Relaxed point defects in ZrHfNi2Ge2 (P-4m2)

Each is one defect in a periodic cell, named by the atoms that it adds and removes. Nearby atoms may have rearranged, and its site needn't be the most stable one. Unless it was free, the lattice is the bulk crystal's, which may come from another functional.

One interstitial Ni atom (Ge36Hf18Ni37Zr18, charge +2, atomic moments summing to 1.9 μB), relaxed in r2SCAN:
109
Lattice="-4.1278 -12.3835 0 -8.2557 8.2557 -5.8378 4.1278 4.1278 -11.6756" pbc="T T T"
Ni -6.187 0 -16.019
Ni -4.129 6.191 -16.041
Ni -4.096 10.349 -16.038
Ge -8.293 -0.002 -14.569
Ge -4.093 -0.003 -14.568
Ge -4.126 4.141 -14.586
Hf -6.197 6.204 -14.595
Hf -2.063 6.18 -14.596
Ge -4.136 8.244 -14.589
Hf -6.193 -2.166 -14.521
Hf -6.194 2.168 -14.52
Ni -6.193 0 -13.193
Ni -6.189 8.262 -13.15
Ni -2.062 -4.131 -13.148
Ni -2.057 -0.004 -13.142
Ni -2.072 4.12 -13.148
Ni -6.192 4.172 -13.114
Ni -2.063 8.211 -13.116
Ge -2.077 -6.186 -11.679
Zr -4.122 -4.132 -11.669
Zr 0 -4.126 -11.68
Ge -6.193 -2.07 -11.659
Ge -2.067 -2.065 -11.674
Ge 2.061 -2.063 -11.672
Zr -8.257 0.001 -11.671
Zr -4.127 0.002 -11.672
Zr -0.001 -0.005 -11.676
Ge -6.194 2.071 -11.655
Ge -2.068 2.061 -11.672
Ge 2.048 2.054 -11.677
Zr -4.125 4.134 -11.663
Zr -0.013 4.123 -11.679
Ge -6.195 6.205 -11.663
Ge -2.065 6.182 -11.665
Zr -4.134 8.25 -11.67
Ge -6.19 10.319 -11.674
Ni -4.116 -6.199 -10.206
Ni 0.034 -6.223 -10.204
Ni -8.252 -2.065 -10.203
Ni -4.128 -2.06 -10.21
Ni -0.002 -2.071 -10.206
Ni -8.252 2.061 -10.203
Ni -4.131 2.061 -10.203
Ni 0.002 2.06 -10.206
Ni -4.127 6.194 -10.191
Hf -2.064 -6.188 -8.756
Ge -8.248 -4.127 -8.769
Ge -4.116 -4.126 -8.762
Ge -0.008 -4.113 -8.75
Hf -10.317 -2.06 -8.763
Hf -6.183 -2.055 -8.76
Hf -2.067 -2.059 -8.76
Ge -8.255 0.001 -8.753
Ge -4.129 0.003 -8.752
Ge -0.005 0.001 -8.756
Hf -6.192 2.062 -8.751
Hf -2.064 2.066 -8.757
Hf 2.056 2.063 -8.756
Ge -8.258 4.128 -8.751
Ge -4.129 4.127 -8.75
Ge 0.001 4.124 -8.754
Hf -6.194 6.189 -8.759
Hf -2.052 6.183 -8.764
Ni -2.067 -8.256 -7.304
Ni -10.318 -4.127 -7.268
Ni -6.151 -4.129 -7.337
Ni -2.055 -4.128 -7.313
Ni -10.318 0.007 -7.314
Ni -6.193 -0.001 -7.302
Ni -2.063 0.002 -7.31
Ni -6.192 4.121 -7.31
Ni -2.062 4.128 -7.304
Zr -8.155 -4.128 -5.91
Ge -10.32 -2.038 -5.857
Ge -6.193 6.167 -5.853
Zr -4.124 -8.26 -5.838
Ge -6.177 -6.201 -5.837
Ge -2.062 -6.193 -5.834
Zr -4.113 -4.13 -5.842
Zr -0.006 -4.118 -5.827
Ge -6.179 -2.055 -5.838
Ge -2.066 -2.058 -5.839
Zr -8.255 0.004 -5.839
Zr -4.126 0.005 -5.839
Zr 0.001 0.002 -5.844
Ge -6.194 2.066 -5.832
Ge -2.063 2.064 -5.838
Zr -8.258 4.126 -5.839
Zr -4.126 4.127 -5.842
Ni -8.287 -6.16 -4.363
Ni -4.128 -6.195 -4.366
Ni -8.29 -2.097 -4.362
Ni -4.135 -2.068 -4.373
Ni -0.002 -2.058 -4.36
Ni -4.129 2.071 -4.369
Ni 0.005 2.06 -4.365
Ge -4.127 -8.258 -2.919
Hf -6.183 -6.197 -2.918
Hf -2.063 -6.189 -2.921
Ge -4.13 -4.131 -2.918
Hf -6.187 -2.063 -2.917
Hf -2.074 -2.071 -2.929
Ge -4.14 0 -2.927
Ge -0.006 0.001 -2.935
Hf -2.065 2.066 -2.931
Ge -4.123 4.116 -2.913
Ni -2.063 -4.128 -1.468
Ni -2.1 -0.002 -1.499
Zr -0.096 -0.001 -0.071

Ge in place of one Ni atom (Ge37Hf18Ni35Zr18, charge +4), relaxed in r2SCAN:
108
Lattice="-4.1278 -12.3835 0 -8.2557 8.2557 -5.8378 4.1278 4.1278 -11.6756" pbc="T T T"
Ge -6.171 6.215 -17.504
Ni -4.117 6.203 -16.039
Ni -4.124 10.339 -16.029
Hf -6.154 -2.09 -14.599
Ge -4.103 -0.024 -14.592
Ge -4.105 4.153 -14.59
Hf -6.161 6.22 -14.595
Hf -2.052 6.196 -14.594
Ge -4.117 8.266 -14.585
Ge -8.256 -0.134 -14.498
Hf -6.044 2.066 -14.492
Ni -6.208 -0.004 -13.156
Ni -6.208 4.134 -13.152
Ni -6.19 8.256 -13.15
Ni -2.058 -4.148 -13.137
Ni -2.067 -0.008 -13.147
Ni -2.068 4.123 -13.148
Ni -2.059 8.257 -13.145
Ge -2.197 -6.196 -11.769
Zr 0.001 -4.009 -11.764
Zr -4.153 -4.1 -11.676
Ge -6.208 -2.06 -11.672
Ge -2.09 -2.047 -11.673
Zr -4.137 0.005 -11.676
Zr -0.01 -0.009 -11.68
Ge 2.039 2.041 -11.673
Ge -2.083 2.052 -11.677
Zr -4.13 4.132 -11.671
Zr -0.031 4.096 -11.678
Ge -6.196 6.198 -11.669
Ge -2.069 6.191 -11.678
Zr -4.127 8.25 -11.672
Ge -6.187 10.313 -11.688
Zr -8.258 0.009 -11.635
Ge -6.196 2.069 -11.637
Zr -8.259 4.13 -11.63
Ni -4.116 -6.195 -10.218
Ge 0 -6.195 -10.194
Ni -8.256 -2.061 -10.205
Ni -4.139 -2.058 -10.208
Ni -0.002 -2.085 -10.192
Ni -8.257 2.066 -10.185
Ni -4.138 2.064 -10.206
Ni -0.013 2.05 -10.209
Ni -4.127 6.191 -10.203
Ge -8.251 -4.124 -8.757
Ge -4.156 -4.105 -8.753
Hf -10.321 -2.065 -8.799
Hf -6.197 -2.056 -8.753
Hf -2.101 -2.035 -8.759
Ge -4.145 0.01 -8.753
Ge -0.014 -0.009 -8.755
Hf 2.031 2.037 -8.765
Hf -2.08 2.059 -8.762
Ge -4.129 4.128 -8.754
Ge -0.025 4.103 -8.76
Hf -6.184 6.193 -8.757
Hf -2.07 6.19 -8.761
Hf -2.208 -6.188 -8.661
Ge -0.002 -3.991 -8.653
Ge -8.253 0 -8.738
Hf -6.189 2.072 -8.74
Ge -8.256 4.135 -8.732
Ni -2.047 -8.258 -7.323
Ni -10.316 -4.111 -7.298
Ni -6.186 -4.13 -7.309
Ni -2.049 -4.124 -7.316
Ni -10.318 -0.018 -7.293
Ni -6.192 0.004 -7.303
Ni -2.07 -0.001 -7.312
Ni -6.186 4.136 -7.301
Ni -2.057 4.125 -7.316
Zr -4.125 -8.257 -5.852
Ge -10.19 -2.065 -5.925
Ge -2.063 2.06 -5.854
Zr -8.254 8.131 -5.932
Ge -6.174 -6.202 -5.84
Ge -2.067 -6.19 -5.801
Zr -8.222 -4.157 -5.839
Zr -4.127 -4.125 -5.833
Ge -6.189 -2.062 -5.838
Ge -2.065 -2.058 -5.831
Zr -8.226 0.03 -5.83
Zr -4.128 -0.003 -5.837
Zr -0.002 -0.002 -5.85
Ge -6.178 2.076 -5.831
Zr -8.246 4.138 -5.833
Zr -4.112 4.121 -5.845
Ge -6.164 6.173 -5.834
Ni -8.237 -6.201 -4.366
Ni -4.118 -6.198 -4.365
Ni -8.263 -2.066 -4.375
Ni -4.127 -2.069 -4.363
Ni 0.001 -2.061 -4.357
Ni -4.121 2.061 -4.372
Ni 0.006 2.064 -4.383
Hf -2.057 2.06 -2.965
Ge -4.123 -8.261 -2.949
Hf -6.177 -6.199 -2.921
Hf -2.064 -6.188 -2.904
Ge -4.128 -4.132 -2.913
Hf -6.185 -2.068 -2.92
Hf -2.069 -2.066 -2.918
Ge -4.132 0.001 -2.92
Ge 0.001 0.001 -2.95
Ge -4.116 4.116 -2.921
Ni -2.063 -4.127 -1.46
Ni -2.064 0.013 -1.461

One interstitial Ni atom (Ge36Hf18Ni37Zr18, charge +3, atomic moments summing to 2.5 μB), relaxed in r2SCAN:
109
Lattice="-4.1278 -12.3835 0 -8.2557 8.2557 -5.8378 4.1278 4.1278 -11.6756" pbc="T T T"
Ge -6.192 6.189 -17.51
Ni -6.193 0.005 -16.016
Ni -4.129 6.191 -16.042
Ni -4.094 10.352 -16.04
Ge -8.287 -0.004 -14.576
Ge -4.091 -0.005 -14.575
Ge -4.123 4.14 -14.589
Hf -6.199 6.206 -14.597
Hf -2.063 6.18 -14.599
Ge -4.134 8.241 -14.592
Hf -6.193 -2.166 -14.523
Hf -6.195 2.172 -14.519
Ni -2.062 -4.13 -13.151
Ni -6.193 0 -13.197
Ni -2.073 4.121 -13.151
Ni -6.188 8.263 -13.153
Ni -2.057 -0.003 -13.144
Ni -6.193 4.175 -13.115
Ni -2.063 8.211 -13.119
Ge -2.075 -6.188 -11.682
Zr -4.124 -4.13 -11.671
Zr -0.004 -4.122 -11.682
Ge -6.191 -2.069 -11.662
Ge -2.066 -2.067 -11.677
Zr -8.256 0.002 -11.67
Zr -4.129 0.003 -11.675
Zr -0.003 -0.003 -11.678
Ge -6.192 2.069 -11.656
Ge -2.067 2.059 -11.674
Ge 2.05 2.051 -11.68
Zr -4.126 4.136 -11.665
Zr -0.014 4.125 -11.682
Ge -6.192 6.204 -11.665
Ge -2.063 6.18 -11.668
Zr -4.134 8.251 -11.672
Ge -6.186 10.316 -11.678
Ni -4.117 -6.198 -10.208
Ni 0.034 -6.223 -10.204
Ni -8.251 -2.065 -10.205
Ni -4.129 -2.059 -10.212
Ni -0.003 -2.07 -10.207
Ni -8.252 2.062 -10.204
Ni -4.132 2.061 -10.205
Ni 0.002 2.06 -10.209
Ni -4.127 6.194 -10.194
Hf -2.069 -6.183 -8.757
Ge -8.245 -4.129 -8.772
Ge -4.113 -4.127 -8.766
Ge -0.006 -4.114 -8.752
Hf -10.318 -2.06 -8.766
Hf -6.185 -2.053 -8.761
Hf -2.069 -2.056 -8.761
Ge -8.251 -0.003 -8.753
Ge -4.126 0.001 -8.755
Ge -0.003 -0.002 -8.76
Hf -6.192 2.064 -8.753
Hf -2.066 2.066 -8.76
Hf 2.053 2.062 -8.76
Ge -8.256 4.126 -8.752
Ge -4.126 4.126 -8.753
Ge 0.004 4.122 -8.76
Hf -6.194 6.191 -8.761
Hf -2.053 6.184 -8.766
Ni -2.067 -8.255 -7.307
Ni -10.317 -4.127 -7.27
Ni -6.15 -4.128 -7.338
Ni -2.055 -4.126 -7.314
Ni -10.317 0.006 -7.314
Ni -6.193 0 -7.304
Ni -2.063 0.003 -7.312
Ni -6.192 4.122 -7.312
Ni -2.06 4.128 -7.306
Zr -8.156 -4.127 -5.913
Ge -10.315 -2.043 -5.858
Ge -6.188 6.167 -5.854
Zr -4.123 -8.259 -5.84
Ge -6.174 -6.204 -5.84
Ge -2.058 -6.194 -5.836
Zr -4.114 -4.128 -5.843
Zr -0.007 -4.116 -5.828
Ge -6.176 -2.056 -5.84
Ge -2.063 -2.059 -5.841
Zr -8.254 0.006 -5.838
Zr -4.126 0.007 -5.842
Zr 0 0.003 -5.846
Ge -6.19 2.064 -5.834
Ge -2.059 2.063 -5.842
Zr -8.258 4.128 -5.841
Zr -4.125 4.128 -5.844
Ni -8.287 -6.159 -4.365
Ni -4.128 -6.196 -4.368
Ni -8.293 -2.099 -4.363
Ni -4.135 -2.067 -4.374
Ni -0.002 -2.057 -4.361
Ni -4.128 2.072 -4.372
Ni 0.006 2.06 -4.368
Ge -4.124 -8.261 -2.921
Hf -6.184 -6.195 -2.92
Hf -2.064 -6.188 -2.921
Ge -4.127 -4.133 -2.921
Hf -6.189 -2.062 -2.92
Hf -2.075 -2.069 -2.931
Ge -4.138 -0.003 -2.93
Ge -0.003 -0.002 -2.938
Hf -2.066 2.068 -2.934
Ge -4.119 4.114 -2.916
Ni -2.063 -4.128 -1.469
Ni -2.1 -0.001 -1.503
Zr -0.098 0.001 -0.076

One interstitial Hf atom (Ge36Hf19Ni36Zr18, charge +4), relaxed in r2SCAN:
109
Lattice="-4.1278 -12.3835 0 -8.2557 8.2557 -5.8378 4.1278 4.1278 -11.6756" pbc="T T T"
Hf -6.193 0.002 -16.053
Ni -4.132 6.192 -16.042
Ni -4.091 10.349 -16.042
Ge -4.107 4.162 -14.586
Hf -6.209 6.21 -14.6
Hf -2.057 6.175 -14.598
Ge -4.158 8.226 -14.595
Hf -6.187 -2.264 -14.459
Ge -8.355 0.002 -14.535
Ge -4.031 -0.007 -14.53
Hf -6.194 2.27 -14.453
Ni -2.062 -4.135 -13.152
Ni -6.193 0 -13.201
Ni -2.069 -0.004 -13.153
Ni -6.192 8.262 -13.157
Ni -2.073 4.12 -13.149
Ni -6.194 4.205 -13.093
Ni -2.063 8.182 -13.1
Ge -2.096 -6.169 -11.68
Zr -4.124 -4.132 -11.663
Zr -0.029 -4.111 -11.676
Ge -2.083 -2.06 -11.679
Ge 2.049 -2.073 -11.673
Zr -0.021 -0.011 -11.686
Ge 2.024 2.029 -11.682
Ge -2.076 2.059 -11.677
Zr -4.121 4.14 -11.652
Zr -0.024 4.119 -11.683
Ge -6.198 6.216 -11.668
Ge -2.065 6.174 -11.661
Zr -4.137 8.245 -11.674
Ge -6.182 10.317 -11.692
Ge -6.195 -2.065 -11.633
Zr -8.243 0.006 -11.645
Zr -4.142 0.009 -11.647
Ge -6.197 2.075 -11.624
Ni -4.118 -6.201 -10.21
Ni 0.037 -6.222 -10.205
Ni -8.248 -2.063 -10.204
Ni -4.13 -2.055 -10.209
Ni -0.013 -2.067 -10.211
Ni -8.253 2.063 -10.193
Ni -4.135 2.067 -10.196
Ni -0.007 2.056 -10.214
Ni -4.126 6.195 -10.192
Hf -2.081 -6.163 -8.762
Ge -8.249 -4.127 -8.796
Ge -4.112 -4.121 -8.767
Ge -0.034 -4.092 -8.752
Hf -10.315 -2.072 -8.794
Hf -2.075 -2.051 -8.758
Hf -6.177 -2.048 -8.756
Ge -0.016 -0.002 -8.765
Hf 2.04 2.04 -8.775
Hf -2.065 2.067 -8.762
Ge 0.005 4.121 -8.762
Hf -6.195 6.203 -8.786
Hf -2.044 6.174 -8.77
Ge -8.253 0 -8.741
Ge -4.13 0.01 -8.744
Hf -6.193 2.074 -8.735
Ge -8.261 4.131 -8.748
Ge -4.127 4.132 -8.746
Ni -2.057 -8.258 -7.313
Ni -10.318 -4.126 -7.266
Ni -6.127 -4.132 -7.349
Ni -2.054 -4.122 -7.31
Ni -10.318 -0.003 -7.31
Ni -6.19 0.008 -7.298
Ni -2.063 0.005 -7.314
Ni -6.193 4.134 -7.305
Ni -2.05 4.124 -7.31
Zr -8.061 -4.132 -5.971
Ge -10.322 -1.973 -5.906
Zr -0.001 0.003 -5.859
Ge -6.191 6.1 -5.903
Zr -4.105 -8.265 -5.849
Ge -6.149 -6.229 -5.836
Ge -2.055 -6.193 -5.836
Zr -4.099 -4.133 -5.841
Zr -0.012 -4.113 -5.816
Ge -2.066 -2.053 -5.842
Ge -6.157 -2.031 -5.833
Zr -8.232 0.019 -5.831
Zr -4.116 0.011 -5.843
Ge -6.186 2.079 -5.828
Ge -2.05 2.06 -5.846
Zr -8.288 4.111 -5.838
Zr -4.094 4.113 -5.84
Ni -8.284 -6.166 -4.365
Ni -4.116 -6.203 -4.37
Ni -8.295 -2.095 -4.361
Ni -4.133 -2.067 -4.376
Ni -0.006 -2.057 -4.364
Ni -4.122 2.069 -4.374
Ni 0.012 2.06 -4.378
Ge -0.003 -0.002 -2.972
Ge -4.118 -8.269 -2.923
Hf -6.165 -6.221 -2.93
Hf -2.064 -6.196 -2.916
Ge -4.135 -4.135 -2.924
Hf -2.082 -2.082 -2.94
Hf -6.179 -2.041 -2.93
Ge -4.14 0.004 -2.936
Hf -2.059 2.065 -2.944
Ge -4.098 4.095 -2.917
Ni -2.073 -4.136 -1.471
Ni -2.122 -0.005 -1.521
Zr -0.19 -0.001 -0.145

One interstitial Ni atom (Ge36Hf18Ni37Zr18, charge +5, atomic moments summing to 1.1 μB), relaxed in r2SCAN:
109
Lattice="-4.1278 -12.3835 0 -8.2557 8.2557 -5.8378 4.1278 4.1278 -11.6756" pbc="T T T"
Ni -6.194 0.004 -16.017
Ni -4.132 6.192 -16.04
Ni -4.09 10.358 -16.039
Ge -8.288 -0.008 -14.574
Ge -4.086 -0.009 -14.574
Ge -4.122 4.141 -14.587
Hf -6.203 6.209 -14.596
Hf -2.068 6.181 -14.597
Ge -4.132 8.236 -14.591
Hf -6.202 -2.166 -14.514
Hf -6.189 2.174 -14.512
Ni -2.064 -4.13 -13.152
Ni -6.194 0.001 -13.201
Ni -2.075 4.121 -13.151
Ni -6.191 8.265 -13.154
Ni -2.061 -0.004 -13.146
Ni -6.196 4.178 -13.114
Ni -2.064 8.21 -13.118
Ge -2.076 -6.193 -11.686
Zr -4.127 -4.129 -11.669
Zr -0.008 -4.121 -11.682
Ge -6.19 -2.076 -11.66
Ge -2.064 -2.069 -11.679
Zr -8.257 0.006 -11.664
Zr -4.135 0.005 -11.671
Zr -0.007 -0.003 -11.678
Ge 2.048 2.05 -11.682
Ge -6.19 2.071 -11.653
Ge -2.066 2.057 -11.674
Zr -4.129 4.138 -11.662
Zr -0.018 4.125 -11.682
Ge -6.19 6.202 -11.667
Ge -2.062 6.178 -11.667
Zr -4.14 8.252 -11.672
Ge -6.181 10.314 -11.681
Ni -4.117 -6.198 -10.209
Ni 0.043 -6.229 -10.204
Ni -8.253 -2.064 -10.203
Ni -4.131 -2.059 -10.21
Ni -0.006 -2.072 -10.207
Ni -8.253 2.062 -10.201
Ni -4.135 2.061 -10.203
Ni -0.001 2.06 -10.21
Ni -4.129 6.195 -10.193
Hf -2.07 -6.182 -8.757
Ge -8.239 -4.131 -8.776
Ge -4.109 -4.13 -8.767
Ge -0.001 -4.115 -8.75
Hf -10.321 -2.062 -8.767
Hf -6.189 -2.05 -8.757
Hf -2.074 -2.053 -8.76
Ge -8.246 -0.004 -8.753
Ge -4.122 0 -8.755
Ge 0.001 -0.004 -8.762
Hf -2.07 2.07 -8.76
Hf 2.049 2.063 -8.762
Ge -8.254 4.125 -8.752
Ge -4.125 4.125 -8.753
Ge 0.008 4.12 -8.76
Hf -6.195 6.193 -8.762
Hf -2.054 6.184 -8.767
Hf -6.195 2.067 -8.748
Ni -2.064 -8.255 -7.307
Ni -10.318 -4.128 -7.265
Ni -6.147 -4.127 -7.34
Ni -2.054 -4.124 -7.315
Ni -10.317 0.003 -7.312
Ni -6.193 0.001 -7.3
Ni -2.065 0.006 -7.312
Ni -6.193 4.127 -7.308
Ni -2.061 4.131 -7.305
Zr -8.152 -4.124 -5.919
Ge -10.308 -2.042 -5.862
Ge -6.188 6.162 -5.858
Zr -4.125 -8.258 -5.84
Ge -6.171 -6.204 -5.844
Ge -2.055 -6.196 -5.837
Zr -4.112 -4.128 -5.842
Zr -0.009 -4.114 -5.824
Ge -6.167 -2.058 -5.843
Ge -2.062 -2.06 -5.842
Zr -8.255 0.009 -5.833
Zr -4.128 0.012 -5.838
Zr -0.003 0.008 -5.847
Ge -10.316 2.06 -5.837
Ge -6.188 2.064 -5.835
Ge -2.057 2.063 -5.844
Zr -8.262 4.129 -5.837
Zr -4.126 4.13 -5.843
Ni -4.129 -6.196 -4.367
Ni -8.299 -6.149 -4.364
Ni -8.297 -2.105 -4.362
Ni -4.136 -2.065 -4.373
Ni -0.004 -2.055 -4.36
Ni -4.131 2.076 -4.369
Ni 0.005 2.062 -4.367
Ge -4.12 -8.262 -2.924
Hf -6.186 -6.195 -2.922
Hf -2.066 -6.186 -2.92
Ge -4.124 -4.134 -2.922
Hf -6.19 -2.06 -2.92
Hf -2.077 -2.07 -2.931
Ge -4.137 -0.004 -2.931
Ge -0.005 -0.005 -2.941
Hf -2.067 2.068 -2.937
Ge -4.122 4.11 -2.917
Ni -2.065 -4.128 -1.467
Ni -2.103 -0.001 -1.503
Zr -0.1 -0.002 -0.081

One interstitial Zr atom (Ge36Hf18Ni36Zr19, charge +4), relaxed in r2SCAN:
109
Lattice="-4.1278 -12.3835 0 -8.2557 8.2557 -5.8378 4.1278 4.1278 -11.6756" pbc="T T T"
Zr -6.195 0.002 -16.056
Ni -4.132 6.192 -16.042
Ni -4.1 10.34 -16.042
Ge -4.105 4.163 -14.587
Hf -6.209 6.209 -14.6
Hf -2.056 6.176 -14.598
Ge -4.159 8.227 -14.596
Hf -6.185 -2.262 -14.462
Ge -8.361 0.003 -14.53
Ge -4.026 -0.008 -14.527
Hf -6.194 2.268 -14.455
Ni -2.062 -4.135 -13.152
Ni -6.193 0 -13.188
Ni -2.067 -0.004 -13.152
Ni -6.193 8.261 -13.156
Ni -2.072 4.121 -13.148
Ni -6.194 4.202 -13.095
Ni -2.063 8.186 -13.102
Ge -2.096 -6.168 -11.678
Zr -4.125 -4.132 -11.664
Zr -0.031 -4.109 -11.676
Ge -2.084 -2.059 -11.678
Ge 2.049 -2.074 -11.673
Zr -0.021 -0.011 -11.686
Ge 2.024 2.028 -11.681
Ge -2.075 2.059 -11.677
Zr -4.121 4.139 -11.653
Zr -0.023 4.12 -11.683
Ge -6.198 6.215 -11.67
Ge -2.065 6.175 -11.663
Zr -4.136 8.246 -11.675
Ge -6.183 10.317 -11.692
Ge -6.195 -2.064 -11.633
Zr -8.243 0.007 -11.641
Zr -4.142 0.009 -11.643
Ge -6.197 2.074 -11.624
Ni -4.12 -6.201 -10.211
Ni 0.027 -6.213 -10.205
Ni -8.248 -2.063 -10.204
Ni -4.13 -2.056 -10.208
Ni -0.014 -2.066 -10.211
Ni -8.254 2.063 -10.192
Ni -4.134 2.067 -10.196
Ni -0.008 2.056 -10.215
Ni -4.126 6.194 -10.194
Hf -2.084 -6.162 -8.761
Ge -8.25 -4.127 -8.797
Ge -4.114 -4.12 -8.766
Ge -0.035 -4.092 -8.752
Hf -10.316 -2.072 -8.797
Hf -2.075 -2.051 -8.757
Hf -6.177 -2.048 -8.755
Ge -0.016 -0.003 -8.765
Hf 2.037 2.038 -8.776
Hf -2.066 2.067 -8.762
Ge 0.004 4.121 -8.763
Hf -6.195 6.203 -8.79
Hf -2.046 6.174 -8.77
Ge -8.253 0 -8.74
Ge -4.129 0.01 -8.743
Hf -6.193 2.073 -8.736
Ge -8.261 4.131 -8.748
Ge -4.127 4.132 -8.747
Ni -2.059 -8.258 -7.312
Ni -10.319 -4.127 -7.278
Ni -6.13 -4.132 -7.347
Ni -2.055 -4.122 -7.309
Ni -10.318 -0.002 -7.311
Ni -6.189 0.008 -7.299
Ni -2.063 0.005 -7.314
Ni -6.193 4.132 -7.307
Ni -2.05 4.123 -7.311
Zr -8.063 -4.133 -5.968
Ge -10.322 -1.966 -5.91
Zr -0.001 0.002 -5.859
Ge -6.19 6.092 -5.907
Zr -4.106 -8.264 -5.85
Ge -6.149 -6.23 -5.835
Ge -2.056 -6.193 -5.835
Zr -4.1 -4.132 -5.84
Zr -0.012 -4.113 -5.817
Ge -2.066 -2.054 -5.842
Ge -6.157 -2.03 -5.832
Zr -8.229 0.021 -5.831
Zr -4.115 0.01 -5.843
Ge -6.185 2.079 -5.828
Ge -2.049 2.059 -5.846
Zr -8.29 4.108 -5.838
Zr -4.092 4.11 -5.841
Ni -8.274 -6.176 -4.365
Ni -4.115 -6.203 -4.37
Ni -8.286 -2.086 -4.361
Ni -4.131 -2.067 -4.375
Ni -0.006 -2.058 -4.365
Ni -4.122 2.068 -4.374
Ni 0.011 2.06 -4.379
Ge -0.002 -0.002 -2.972
Ge -4.118 -8.269 -2.923
Hf -6.163 -6.223 -2.93
Hf -2.064 -6.196 -2.916
Ge -4.134 -4.135 -2.924
Hf -2.081 -2.082 -2.939
Hf -6.176 -2.039 -2.929
Ge -4.138 0.005 -2.935
Hf -2.059 2.064 -2.944
Ge -4.096 4.095 -2.918
Ni -2.074 -4.136 -1.471
Ni -2.119 -0.005 -1.518
Zr -0.188 -0.001 -0.143

One interstitial Ge atom (Ge37Hf18Ni36Zr18, charge +4), relaxed in r2SCAN:
109
Lattice="-4.1278 -12.3835 0 -8.2557 8.2557 -5.8378 4.1278 4.1278 -11.6756" pbc="T T T"
Ge -6.184 -0.001 -16.018
Ni -4.13 6.192 -16.043
Ni -4.098 10.347 -16.041
Ge -4.122 4.157 -14.578
Hf -6.203 6.211 -14.601
Hf -2.06 6.174 -14.6
Ge -4.142 8.228 -14.582
Ge 0.008 8.231 -14.581
Hf -6.196 -2.211 -14.499
Ge -8.355 -0.007 -14.529
Ge -4.027 0.005 -14.526
Hf -6.193 2.215 -14.496
Ni -2.061 -4.133 -13.151
Ni -6.192 0 -13.21
Ni -2.075 4.12 -13.15
Ni -6.19 8.262 -13.156
Ni -2.04 -0.005 -13.132
Ni -6.193 4.187 -13.107
Ni -2.064 8.198 -13.109
Ge -2.089 -6.189 -11.69
Zr -4.119 -4.135 -11.665
Zr -0.01 -4.12 -11.681
Ge -6.194 -2.082 -11.652
Ge -2.072 -2.064 -11.677
Ge 2.057 -2.067 -11.674
Zr -8.253 0.002 -11.66
Zr -4.132 0.004 -11.661
Zr -0.002 -0.005 -11.677
Ge -2.073 2.062 -11.672
Ge 2.035 2.053 -11.687
Zr -4.122 4.138 -11.656
Zr -0.021 4.121 -11.68
Ge -6.195 6.207 -11.668
Ge -2.065 6.179 -11.664
Zr -4.139 8.246 -11.669
Ge -6.188 10.316 -11.683
Ge -6.197 2.083 -11.648
Ni -4.112 -6.199 -10.209
Ni 0.038 -6.23 -10.203
Ni -8.25 -2.064 -10.207
Ni -4.131 -2.057 -10.215
Ni -0.007 -2.073 -10.211
Ni -8.251 2.061 -10.205
Ni -4.134 2.06 -10.204
Ni -0.001 2.058 -10.21
Ni -4.126 6.195 -10.191
Hf -2.074 -6.175 -8.76
Ge -8.233 -4.128 -8.782
Ge -4.118 -4.121 -8.767
Hf -10.316 -2.063 -8.783
Hf -2.071 -2.056 -8.762
Hf -6.18 -2.048 -8.763
Ge -0.013 -0.002 -8.76
Hf -6.191 2.06 -8.753
Hf -2.065 2.065 -8.759
Hf 2.042 2.05 -8.763
Ge -8.26 4.13 -8.752
Ge -4.128 4.128 -8.75
Ge 0.001 4.122 -8.759
Hf -6.195 6.191 -8.778
Hf -2.047 6.177 -8.77
Ge -0.013 -4.099 -8.744
Ge -8.253 0 -8.75
Ge -4.128 0.004 -8.75
Ni -2.083 -8.256 -7.295
Ni -10.316 -4.126 -7.278
Ni -6.142 -4.13 -7.342
Ni -2.054 -4.126 -7.319
Ni -10.318 0.021 -7.329
Ni -6.193 0.002 -7.299
Ni -2.065 0.003 -7.313
Ni -6.191 4.105 -7.322
Ni -2.06 4.128 -7.305
Zr -8.126 -4.125 -5.937
Ge -10.322 -1.981 -5.904
Zr 0 0.003 -5.852
Ge -6.196 6.112 -5.906
Zr -4.124 -8.264 -5.839
Ge -6.163 -6.202 -5.847
Ge -2.06 -6.192 -5.837
Zr -4.103 -4.129 -5.843
Zr -0.012 -4.114 -5.823
Ge -6.164 -2.052 -5.848
Ge -2.067 -2.053 -5.844
Zr -8.244 0.012 -5.836
Zr -4.123 0.009 -5.842
Ge -6.189 2.071 -5.833
Ge -2.06 2.061 -5.843
Zr -8.269 4.117 -5.839
Zr -4.112 4.122 -5.841
Ni -8.29 -6.156 -4.361
Ni -4.127 -6.198 -4.37
Ni -8.288 -2.094 -4.363
Ni -4.135 -2.066 -4.377
Ni -0.003 -2.056 -4.362
Ni -4.127 2.075 -4.372
Ni 0.008 2.058 -4.37
Ge -0.017 0 -2.953
Ge -4.124 -8.263 -2.922
Hf -6.171 -6.209 -2.922
Hf -2.062 -6.187 -2.926
Ge -4.13 -4.131 -2.922
Hf -2.078 -2.076 -2.937
Hf -6.175 -2.05 -2.92
Ge -4.138 0.003 -2.93
Hf -2.064 2.069 -2.941
Ni -2.065 -4.131 -1.468
Ni -2.106 -0.002 -1.508
Zr -0.124 -0.003 -0.101
